Relaxed structures: In0.3125Ga0.6875As0.6875P0.3125/In0.4375Al0.5625P on GaAs(001)

Each layer is strained to the substrate's lattice, and an alloy is one quasirandom cell.

A superlattice of the two layers (Al14As18Ga16In18P30), relaxed in r2SCAN:
96
Lattice="7.9917 0 0 0 7.9917 0 0 0 34.2439" pbc="T T T"
Ga 4.028 3.99 0.747
Ga 7.946 3.998 0.711
In 4.023 7.982 0.738
In 7.947 7.97 0.705
As 1.988 3.923 2.1
As 5.988 4.012 2.233
As 1.984 0.074 2.278
As 5.991 7.968 2.386
Ga 1.994 2.041 3.657
Ga 5.989 2.018 3.696
In 2.033 5.947 3.735
Ga 5.947 5.965 3.736
As 0.013 2.001 5.095
As 3.975 2.002 5.108
P 4.1 5.984 5.192
As 7.881 5.987 5.186
Ga 4.053 4.023 6.502
Ga 7.934 3.974 6.519
Ga 4.008 7.953 6.539
Ga 7.979 0.012 6.557
P 5.995 3.908 7.848
As 1.993 4.088 7.831
P 5.996 0.091 7.885
P 1.99 7.878 7.872
Ga 5.996 2.026 9.25
In 1.992 1.971 9.309
Ga 1.944 5.995 9.341
In 6.037 5.972 9.315
As 4.115 2.085 10.761
As 7.87 2.078 10.798
P 0.086 5.914 10.816
As 3.904 5.919 10.786
In 4.029 0.02 12.284
Ga 4.011 3.988 12.256
Ga 7.978 4.033 12.265
In 7.961 7.957 12.303
As 2.018 3.909 13.66
As 5.97 4.035 13.739
As 2.016 0.1 13.856
As 5.975 7.969 13.953
Ga 2.041 2.052 15.25
Ga 5.965 2.051 15.226
In 2.092 5.951 15.277
Ga 5.91 5.952 15.29
As 0.002 2.041 16.577
As 7.896 5.967 16.639
As 4.011 2.025 16.739
P 4.109 5.984 16.819
In 7.96 0.016 18.19
Al 4.035 4.039 18.167
Al 4.038 7.962 18.161
In 7.957 3.993 18.256
P 2.11 7.904 19.549
P 2.129 4.095 19.551
P 5.888 0.02 19.666
P 5.86 3.986 19.668
Al 2.053 5.989 20.945
In 2.07 2.011 20.986
Al 5.938 2.013 20.99
Al 5.947 5.989 20.955
P 0.003 5.901 22.192
P 7.891 2.098 22.315
P 4 6 22.337
P 4.117 1.998 22.48
Al 4.025 4.037 23.703
Al 7.96 4.036 23.678
Al 4.028 7.957 23.705
In 7.955 7.959 23.69
P 2.004 4.002 24.946
P 2.105 0.002 25.032
P 5.984 4.112 25.06
P 5.879 7.885 25.147
In 2.063 2.02 26.529
In 5.939 2.018 26.528
In 2.061 5.978 26.529
Al 5.946 5.982 26.528
P 7.89 6.007 27.832
P 0.005 1.982 27.958
P 4.115 5.985 28.051
P 4.001 1.997 28.173
Al 4.028 4.026 29.415
In 7.953 4.036 29.384
In 7.956 7.946 29.438
Al 4.028 7.951 29.444
P 2.087 4.116 30.743
P 2.095 7.867 30.823
P 5.898 4.003 30.857
P 5.891 7.978 30.933
In 2.025 2.032 32.174
Al 5.961 2.033 32.182
Al 2.03 5.948 32.21
Al 5.956 5.951 32.215
P 7.88 2.089 33.549
P 7.986 5.885 33.489
P 4.104 2.094 33.605
P 3.995 5.885 33.562
